Relaxed structures: Pnma SnS(100) on Cmcm InI(001)

7 cells of SnS(100) on 4 of InI(001), with [012] along [100]; the film is strained by +3.2% and −3.3% in the plane and +0.2% along its normal. The learned potential PET-MAD placed the film on the substrate, for up to three pairs of terminations. DFT then relaxed up to 6 Å on each side of the interface, with the rest of the substrate held and the rest of the film rigid, and the same atoms of each slab alone.

The interface (40 I, 40 In, 56 S and 56 Sn atoms), relaxed in r2SCAN+rVV10:
192
Lattice="-9.7038 0 0 0 -12.6285 0 0 0 57.6" pbc="T T F"
I -7.283 -11 6.835
I -2.431 -11 6.835
I -4.857 -4.685 6.835
I -0.005 -4.685 6.835
In -7.287 -7.824 6.94
In -2.435 -7.824 6.94
In -4.861 -1.51 6.94
In -0.009 -1.51 6.94
In -9.69 -11.452 9.086
In -4.838 -11.452 9.086
In -7.264 -5.138 9.086
In -2.412 -5.138 9.086
I -4.856 -8.245 9.182
I -0.004 -8.245 9.182
I -7.282 -1.931 9.182
I -2.43 -1.931 9.182
I -7.278 -10.781 11.576
I -2.426 -10.781 11.576
In -7.278 -7.573 11.576
In -2.426 -7.573 11.576
I -4.852 -4.467 11.576
I 0 -4.467 11.576
In -4.852 -1.259 11.576
In 0 -1.259 11.576
In -4.852 -11.369 13.932
In 0 -11.369 13.932
I -4.852 -8.162 13.932
I 0 -8.162 13.932
In -7.278 -5.055 13.932
In -2.426 -5.055 13.932
I -7.278 -1.847 13.932
I -2.426 -1.847 13.932
I -7.278 -10.781 16.287
I -2.426 -10.781 16.287
In -7.278 -7.573 16.287
In -2.426 -7.573 16.287
I -4.852 -4.467 16.287
I 0 -4.467 16.287
In -4.852 -1.259 16.287
In 0 -1.259 16.287
In -4.852 -11.369 18.643
In 0 -11.369 18.643
I -4.852 -8.162 18.643
I 0 -8.162 18.643
In -7.278 -5.055 18.643
In -2.426 -5.055 18.643
I -7.278 -1.847 18.643
I -2.426 -1.847 18.643
I -7.278 -10.781 20.998
I -2.426 -10.781 20.998
In -7.278 -7.573 20.998
In -2.426 -7.573 20.998
I -4.852 -4.467 20.998
I 0 -4.467 20.998
In -4.852 -1.259 20.998
In 0 -1.259 20.998
In -4.852 -11.369 23.354
In 0 -11.369 23.354
I -4.852 -8.162 23.354
I 0 -8.162 23.354
In -7.278 -5.055 23.354
In -2.426 -5.055 23.354
I -7.278 -1.847 23.354
I -2.426 -1.847 23.354
I -7.253 -10.706 25.701
In -7.298 -7.514 25.72
In -2.434 -7.527 25.723
I -9.675 -4.404 25.739
In -0.059 -1.212 25.708
I -2.438 -10.731 25.812
I -4.856 -4.399 25.753
In -4.841 -1.163 25.765
In -9.665 -11.265 27.946
I -4.861 -8.067 27.944
I -0.01 -8.039 27.931
I -7.319 -1.719 27.934
In -7.256 -4.882 27.999
I -2.421 -1.781 27.95
In -2.458 -5.01 28.073
In -4.975 -11.199 28.257
Sn -1.534 -11.989 31.03
Sn -7.117 -10.17 30.99
Sn -2.882 -8.287 30.969
Sn -8.459 -6.591 30.983
Sn -4.325 -4.736 31.023
Sn -0.149 -2.899 30.992
Sn -5.676 -1.133 30.957
S -3.83 -10.757 31.301
S -1.07 -5.372 31.312
S -8.013 -12.591 31.372
S -9.406 -9.025 31.434
S -5.218 -7.14 31.442
S -6.627 -3.574 31.355
S -2.463 -1.763 31.498
S -6.6 -9.875 33.527
S -1.077 -11.691 33.587
S -2.449 -8.075 33.577
S -8.014 -6.278 33.582
S -3.832 -4.464 33.562
S -9.379 -2.669 33.565
S -5.24 -0.856 33.578
Sn -4.307 -11.049 33.907
Sn -1.517 -5.635 33.91
Sn -7.082 -3.84 33.943
Sn -8.455 -0.224 33.946
Sn -0.153 -9.247 33.996
Sn -5.691 -7.422 33.981
Sn -2.935 -2.014 34.029
Sn -2.489 -12.39 36.605
Sn -8.034 -10.586 36.605
Sn -3.875 -8.782 36.605
Sn -9.42 -6.978 36.605
Sn -5.261 -5.174 36.605
Sn -1.102 -3.37 36.605
Sn -6.647 -1.566 36.605
S -5.725 -11.737 36.96
S -1.566 -9.933 36.96
S -7.111 -8.129 36.96
S -2.953 -6.325 36.96
S -8.498 -4.521 36.96
S -4.339 -2.716 36.96
S -0.18 -0.912 36.96
S -8.495 -10.834 39.2
S -4.336 -9.03 39.2
S -0.178 -7.226 39.2
S -5.723 -5.422 39.2
S -1.564 -3.618 39.2
S -7.109 -1.814 39.2
S -2.95 -0.01 39.2
Sn -5.262 -11.485 39.554
Sn -1.103 -9.681 39.554
Sn -6.648 -7.877 39.554
Sn -2.489 -6.073 39.554
Sn -8.035 -4.269 39.554
Sn -3.876 -2.465 39.554
Sn -9.421 -0.661 39.554
Sn -1.488 -11.963 42.194
Sn -7.033 -10.159 42.194
Sn -2.874 -8.355 42.194
Sn -8.419 -6.551 42.194
Sn -4.261 -4.747 42.194
Sn -0.102 -2.942 42.194
Sn -5.647 -1.139 42.194
S -7.956 -12.619 42.549
S -3.797 -10.815 42.549
S -9.342 -9.011 42.549
S -5.183 -7.206 42.549
S -1.024 -5.402 42.549
S -6.57 -3.598 42.549
S -2.411 -1.794 42.549
S -1.024 -11.716 44.786
S -6.569 -9.912 44.786
S -2.41 -8.108 44.786
S -7.955 -6.304 44.786
S -3.797 -4.5 44.786
S -9.342 -2.696 44.786
S -5.183 -0.892 44.786
Sn -4.262 -11.063 45.144
Sn -0.103 -9.259 45.144
Sn -5.648 -7.455 45.144
Sn -1.49 -5.651 45.144
Sn -7.035 -3.847 45.144
Sn -2.876 -2.042 45.144
Sn -8.421 -0.238 45.144
Sn -2.518 -12.445 47.814
Sn -8.063 -10.641 47.814
Sn -3.904 -8.837 47.814
Sn -9.449 -7.033 47.814
Sn -5.29 -5.228 47.814
Sn -1.132 -3.424 47.814
Sn -6.677 -1.62 47.814
S -5.747 -11.8 48.182
S -1.589 -9.995 48.182
S -7.134 -8.191 48.182
S -2.975 -6.387 48.182
S -8.52 -4.583 48.182
S -4.361 -2.779 48.182
S -0.202 -0.975 48.182
S -8.531 -10.907 50.366
S -4.372 -9.102 50.366
S -0.213 -7.298 50.366
S -5.758 -5.494 50.366
S -1.599 -3.69 50.366
S -7.144 -1.886 50.366
S -2.986 -0.082 50.366
Sn -5.304 -11.544 50.747
Sn -1.145 -9.74 50.747
Sn -6.69 -7.936 50.747
Sn -2.532 -6.132 50.747
Sn -8.077 -4.328 50.747
Sn -3.918 -2.524 50.747
Sn -9.463 -0.72 50.747

The strained slab of Pnma SnS(100) alone (56 S and 56 Sn atoms), relaxed in r2SCAN+rVV10:
112
Lattice="-9.7038 0 0 0 -12.6285 0 0 0 33.6" pbc="T T F"
Sn -1.522 -11.95 6.943
Sn -7.066 -10.146 6.941
Sn -2.907 -8.341 6.941
Sn -8.453 -6.538 6.942
Sn -4.293 -4.734 6.941
Sn -0.134 -2.93 6.941
Sn -5.68 -1.125 6.942
S -7.997 -12.582 7.312
S -3.839 -10.777 7.311
S -9.384 -8.974 7.312
S -5.225 -7.17 7.311
S -1.067 -5.366 7.311
S -6.611 -3.562 7.312
S -2.452 -1.759 7.312
S -1.077 -11.691 9.496
S -6.622 -9.887 9.495
S -2.464 -8.083 9.495
S -8.008 -6.278 9.496
S -3.85 -4.474 9.495
S -9.395 -2.671 9.496
S -5.236 -0.867 9.497
Sn -4.305 -11.048 9.87
Sn -0.147 -9.244 9.87
Sn -5.692 -7.439 9.87
Sn -1.534 -5.636 9.869
Sn -7.079 -3.831 9.87
Sn -2.92 -2.027 9.87
Sn -8.465 -0.224 9.87
Sn -2.548 -12.422 12.531
Sn -8.093 -10.618 12.531
Sn -3.934 -8.813 12.531
Sn -9.479 -7.01 12.531
Sn -5.321 -5.205 12.531
Sn -1.162 -3.401 12.531
Sn -6.707 -1.597 12.531
S -5.785 -11.768 12.887
S -1.626 -9.964 12.887
S -7.171 -8.16 12.887
S -3.012 -6.356 12.887
S -8.557 -4.552 12.887
S -4.398 -2.748 12.887
S -0.239 -0.944 12.887
S -8.555 -10.866 15.126
S -4.396 -9.062 15.126
S -0.237 -7.258 15.126
S -5.782 -5.453 15.126
S -1.623 -3.649 15.126
S -7.168 -1.845 15.126
S -3.01 -0.041 15.126
Sn -5.322 -11.517 15.48
Sn -1.163 -9.713 15.48
Sn -6.708 -7.909 15.48
Sn -2.549 -6.105 15.48
Sn -8.094 -4.3 15.48
Sn -3.935 -2.497 15.48
Sn -9.48 -0.692 15.48
Sn -1.547 -11.994 18.121
Sn -7.093 -10.19 18.121
Sn -2.934 -8.386 18.121
Sn -8.479 -6.582 18.121
Sn -4.32 -4.778 18.121
Sn -0.161 -2.974 18.121
Sn -5.706 -1.17 18.121
S -3.857 -10.846 18.475
S -9.402 -9.042 18.475
S -5.243 -7.238 18.475
S -1.084 -5.434 18.475
S -6.629 -3.63 18.475
S -2.47 -1.826 18.475
S -8.015 -0.022 18.475
S -1.084 -11.748 20.712
S -6.629 -9.944 20.712
S -2.47 -8.14 20.712
S -8.015 -6.336 20.712
S -3.856 -4.532 20.712
S -9.401 -2.727 20.712
S -5.242 -0.923 20.712
Sn -4.322 -11.094 21.07
Sn -0.163 -9.29 21.07
Sn -5.708 -7.486 21.07
Sn -1.549 -5.682 21.07
Sn -7.094 -3.878 21.07
Sn -2.935 -2.074 21.07
Sn -8.48 -0.27 21.07
Sn -2.577 -12.476 23.74
Sn -8.122 -10.672 23.74
Sn -3.964 -8.868 23.74
Sn -9.509 -7.064 23.74
Sn -5.35 -5.26 23.74
Sn -1.191 -3.456 23.74
Sn -6.736 -1.652 23.74
S -5.807 -11.831 24.108
S -1.648 -10.027 24.108
S -7.193 -8.223 24.108
S -3.034 -6.419 24.108
S -8.579 -4.615 24.108
S -4.421 -2.811 24.108
S -0.262 -1.006 24.108
S -8.59 -10.938 26.292
S -4.431 -9.134 26.292
S -0.273 -7.33 26.292
S -5.817 -5.526 26.292
S -1.659 -3.722 26.292
S -7.204 -1.918 26.292
S -3.045 -0.114 26.292
Sn -5.364 -11.576 26.674
Sn -1.205 -9.771 26.674
Sn -6.75 -7.967 26.674
Sn -2.591 -6.163 26.674
Sn -8.136 -4.359 26.674
Sn -3.977 -2.555 26.674
Sn -9.522 -0.751 26.674
